Relaxed structures from a DFT study of CH3C adsorbed on Ir(211)

They can include metastable forms and reference structures, such as a clean host or a free molecule. Learned potentials proposed many of the starting structures, and made any amorphous part.

A slab (C2H3Ir72), relaxed in rev-vdW-DF2 with the first 36 atoms held:
77
Lattice="10.5678 0 0 -2.1136 10.3543 0 0 0 25" pbc="T T F"
Ir 9.511 0.863 6
Ir 7.397 2.589 6
Ir 5.284 4.314 6
Ir 3.17 6.04 6
Ir 1.057 7.766 6
Ir -1.057 9.492 6
Ir 3.523 0 6.788
Ir 1.409 1.726 6.788
Ir -0.705 3.451 6.788
Ir 7.75 5.177 6.788
Ir 5.636 6.903 6.788
Ir 3.523 8.629 6.788
Ir 5.988 0.863 7.575
Ir 3.875 2.589 7.575
Ir 1.761 4.314 7.575
Ir -0.352 6.04 7.575
Ir 8.102 7.766 7.575
Ir 5.988 9.492 7.575
Ir 0 0 8.363
Ir 8.454 1.726 8.363
Ir 6.341 3.451 8.363
Ir 4.227 5.177 8.363
Ir 2.114 6.903 8.363
Ir 0 8.629 8.363
Ir 2.466 0.863 9.151
Ir 0.352 2.589 9.151
Ir 8.806 4.314 9.151
Ir 6.693 6.04 9.151
Ir 4.579 7.766 9.151
Ir 2.466 9.492 9.151
Ir 7.045 0 9.938
Ir 4.932 1.726 9.938
Ir 2.818 3.451 9.938
Ir 0.705 5.177 9.938
Ir -1.409 6.903 9.938
Ir 7.045 8.629 9.938
Ir 9.499 0.845 10.715
Ir 7.382 2.57 10.721
Ir 5.268 4.299 10.715
Ir 3.155 6.02 10.718
Ir 1.041 7.746 10.72
Ir -1.073 9.472 10.718
Ir 1.391 1.698 11.457
Ir 9.843 3.421 11.463
Ir 7.724 5.151 11.463
Ir 5.613 6.88 11.457
Ir 3.506 8.604 11.458
Ir 1.388 10.333 11.458
Ir 5.99 0.864 12.254
Ir 3.884 2.596 12.253
Ir 1.77 4.318 12.26
Ir -0.349 6.045 12.256
Ir 8.104 7.775 12.26
Ir 5.994 9.502 12.252
Ir 8.46 1.722 13.126
Ir 6.336 3.456 13.126
Ir 4.226 5.172 13.137
Ir 8.449 10.352 13.137
Ir 2.117 6.903 13.157
Ir -0.001 8.632 13.157
Ir 2.454 0.849 13.778
Ir 0.348 2.578 13.783
Ir 8.802 4.309 13.782
Ir 6.684 6.033 13.783
Ir 4.568 7.751 13.778
Ir 2.433 9.452 13.759
Ir 2.772 3.368 14.5
Ir 0.652 5.103 14.501
Ir 9.097 6.837 14.501
Ir 6.971 8.567 14.5
Ir 4.9 1.671 14.594
Ir 4.884 10.312 14.593
C 6.237 1.168 15.891
H 7.333 2.431 17.156
C 6.601 1.609 17.253
H 7.078 0.801 17.829
H 5.729 1.995 17.804

A slab (C2H3Ir72), relaxed in rev-vdW-DF2 with the first 36 atoms held:
77
Lattice="10.5678 0 0 -2.1136 10.3543 0 0 0 25" pbc="T T F"
Ir 9.511 0.863 6
Ir 7.397 2.589 6
Ir 5.284 4.314 6
Ir 3.17 6.04 6
Ir 1.057 7.766 6
Ir -1.057 9.492 6
Ir 3.523 0 6.788
Ir 1.409 1.726 6.788
Ir -0.705 3.451 6.788
Ir 7.75 5.177 6.788
Ir 5.636 6.903 6.788
Ir 3.523 8.629 6.788
Ir 5.988 0.863 7.575
Ir 3.875 2.589 7.575
Ir 1.761 4.314 7.575
Ir -0.352 6.04 7.575
Ir 8.102 7.766 7.575
Ir 5.988 9.492 7.575
Ir 0 0 8.363
Ir 8.454 1.726 8.363
Ir 6.341 3.451 8.363
Ir 4.227 5.177 8.363
Ir 2.114 6.903 8.363
Ir 0 8.629 8.363
Ir 2.466 0.863 9.151
Ir 0.352 2.589 9.151
Ir 8.806 4.314 9.151
Ir 6.693 6.04 9.151
Ir 4.579 7.766 9.151
Ir 2.466 9.492 9.151
Ir 7.045 0 9.938
Ir 4.932 1.726 9.938
Ir 2.818 3.451 9.938
Ir 0.705 5.177 9.938
Ir -1.409 6.903 9.938
Ir 7.045 8.629 9.938
Ir 9.494 0.844 10.721
Ir 7.38 2.574 10.719
Ir 5.274 4.302 10.719
Ir 3.159 6.02 10.719
Ir 1.042 7.746 10.721
Ir -1.07 9.475 10.72
Ir 9.841 3.425 11.448
Ir 3.501 8.601 11.448
Ir 1.395 1.705 11.467
Ir 7.73 5.154 11.457
Ir 5.618 6.879 11.457
Ir 1.392 10.336 11.466
Ir 5.976 0.865 12.247
Ir 3.888 2.604 12.248
Ir 1.766 4.302 12.247
Ir -0.348 6.046 12.255
Ir 8.105 7.769 12.256
Ir 5.993 9.497 12.255
Ir 8.444 1.723 13.139
Ir 6.333 3.454 13.147
Ir 4.231 5.171 13.147
Ir 2.113 6.893 13.139
Ir 0.002 0.003 13.16
Ir 0.002 8.631 13.16
Ir 2.414 0.8 13.844
Ir 0.291 2.585 13.766
Ir 8.8 4.306 13.781
Ir 6.688 6.034 13.784
Ir 4.573 7.758 13.781
Ir 2.475 9.431 13.766
Ir 0.657 5.099 14.498
Ir 9.104 6.832 14.5
Ir 6.987 8.56 14.499
Ir 4.865 10.293 14.498
Ir 4.933 1.645 14.559
Ir 2.739 3.437 14.559
C 3.164 1.719 15.521
C 2.849 1.335 16.93
H 3.141 0.29 17.121
H 1.77 1.437 17.126
H 3.394 1.983 17.636

A slab (C2H3Ir72), relaxed in rev-vdW-DF2 with the first 36 atoms held:
77
Lattice="10.5678 0 0 -2.1136 10.3543 0 0 0 25" pbc="T T F"
Ir 9.511 0.863 6
Ir 7.397 2.589 6
Ir 5.284 4.314 6
Ir 3.17 6.04 6
Ir 1.057 7.766 6
Ir -1.057 9.492 6
Ir 3.523 0 6.788
Ir 1.409 1.726 6.788
Ir -0.705 3.451 6.788
Ir 7.75 5.177 6.788
Ir 5.636 6.903 6.788
Ir 3.523 8.629 6.788
Ir 5.988 0.863 7.575
Ir 3.875 2.589 7.575
Ir 1.761 4.314 7.575
Ir -0.352 6.04 7.575
Ir 8.102 7.766 7.575
Ir 5.988 9.492 7.575
Ir 0 0 8.363
Ir 8.454 1.726 8.363
Ir 6.341 3.451 8.363
Ir 4.227 5.177 8.363
Ir 2.114 6.903 8.363
Ir 0 8.629 8.363
Ir 2.466 0.863 9.151
Ir 0.352 2.589 9.151
Ir 8.806 4.314 9.151
Ir 6.693 6.04 9.151
Ir 4.579 7.766 9.151
Ir 2.466 9.492 9.151
Ir 7.045 0 9.938
Ir 4.932 1.726 9.938
Ir 2.818 3.451 9.938
Ir 0.705 5.177 9.938
Ir -1.409 6.903 9.938
Ir 7.045 8.629 9.938
Ir 9.495 0.844 10.721
Ir 7.381 2.569 10.718
Ir 5.272 4.296 10.715
Ir 3.155 6.021 10.722
Ir 1.042 7.751 10.715
Ir -1.073 9.472 10.718
Ir 1.392 1.701 11.458
Ir 9.843 3.43 11.458
Ir 7.732 5.15 11.458
Ir 5.616 6.873 11.463
Ir 3.497 8.603 11.463
Ir 1.386 10.332 11.458
Ir 5.99 0.872 12.26
Ir 3.881 2.599 12.25
Ir 1.763 4.316 12.255
Ir -0.343 6.049 12.25
Ir 8.111 7.769 12.26
Ir 5.992 9.496 12.257
Ir 6.337 3.45 13.138
Ir 4.232 5.173 13.128
Ir 2.109 6.907 13.128
Ir -0.001 8.625 13.138
Ir 0.004 -0.001 13.155
Ir 8.452 1.729 13.155
Ir 2.455 0.852 13.778
Ir 0.318 2.547 13.759
Ir 8.798 4.301 13.778
Ir 6.688 6.03 13.783
Ir 4.575 7.761 13.783
Ir 2.457 9.485 13.783
Ir 4.858 1.665 14.499
Ir 9.114 6.819 14.5
Ir 6.992 8.554 14.501
Ir 4.869 10.288 14.501
Ir 2.767 3.407 14.595
Ir 0.671 5.119 14.595
C 1.954 4.55 15.92
C 2.24 4.901 17.327
H 2.935 5.761 17.326
H 2.73 4.073 17.861
H 1.329 5.205 17.864

A slab (C2H3Ir72), relaxed in rev-vdW-DF2 with the first 36 atoms held:
77
Lattice="10.5678 0 0 -2.1136 10.3543 0 0 0 25" pbc="T T F"
Ir 9.511 0.863 6
Ir 7.397 2.589 6
Ir 5.284 4.314 6
Ir 3.17 6.04 6
Ir 1.057 7.766 6
Ir -1.057 9.492 6
Ir 3.523 0 6.788
Ir 1.409 1.726 6.788
Ir -0.705 3.451 6.788
Ir 7.75 5.177 6.788
Ir 5.636 6.903 6.788
Ir 3.523 8.629 6.788
Ir 5.988 0.863 7.575
Ir 3.875 2.589 7.575
Ir 1.761 4.314 7.575
Ir -0.352 6.04 7.575
Ir 8.102 7.766 7.575
Ir 5.988 9.492 7.575
Ir 0 0 8.363
Ir 8.454 1.726 8.363
Ir 6.341 3.451 8.363
Ir 4.227 5.177 8.363
Ir 2.114 6.903 8.363
Ir 0 8.629 8.363
Ir 2.466 0.863 9.151
Ir 0.352 2.589 9.151
Ir 8.806 4.314 9.151
Ir 6.693 6.04 9.151
Ir 4.579 7.766 9.151
Ir 2.466 9.492 9.151
Ir 7.045 0 9.938
Ir 4.932 1.726 9.938
Ir 2.818 3.451 9.938
Ir 0.705 5.177 9.938
Ir -1.409 6.903 9.938
Ir 7.045 8.629 9.938
Ir 9.497 0.847 10.715
Ir 7.383 2.571 10.718
Ir 5.265 4.291 10.717
Ir 3.156 6.022 10.718
Ir 1.044 7.749 10.715
Ir -1.07 9.476 10.713
Ir 1.378 1.689 11.464
Ir 9.842 3.431 11.451
Ir 7.726 5.147 11.461
Ir 5.612 6.874 11.461
Ir 3.507 8.603 11.451
Ir 1.38 10.316 11.464
Ir 8.094 7.756 12.213
Ir 5.998 0.864 12.255
Ir 3.881 2.596 12.251
Ir 1.761 4.324 12.255
Ir -0.352 6.046 12.253
Ir 5.994 9.493 12.253
Ir 8.468 1.705 13.136
Ir 6.348 3.453 13.146
Ir 4.227 5.185 13.146
Ir 2.091 6.912 13.136
Ir 0.031 0 13.239
Ir -0.006 8.658 13.236
Ir 2.509 0.915 13.787
Ir 0.336 2.599 13.786
Ir 8.789 4.275 13.775
Ir 6.674 6.017 13.777
Ir 4.544 7.741 13.775
Ir 2.48 9.477 13.786
Ir 4.909 1.669 14.5
Ir 2.767 3.417 14.501
Ir 0.629 5.112 14.496
Ir 9.099 6.851 14.502
Ir 7.005 8.559 14.502
Ir 4.882 10.267 14.496
C -1.484 8.973 14.829
H -0.31 10.332 16.062
C -1.047 9.512 16.174
H -1.907 9.915 16.733
H -0.571 8.721 16.776
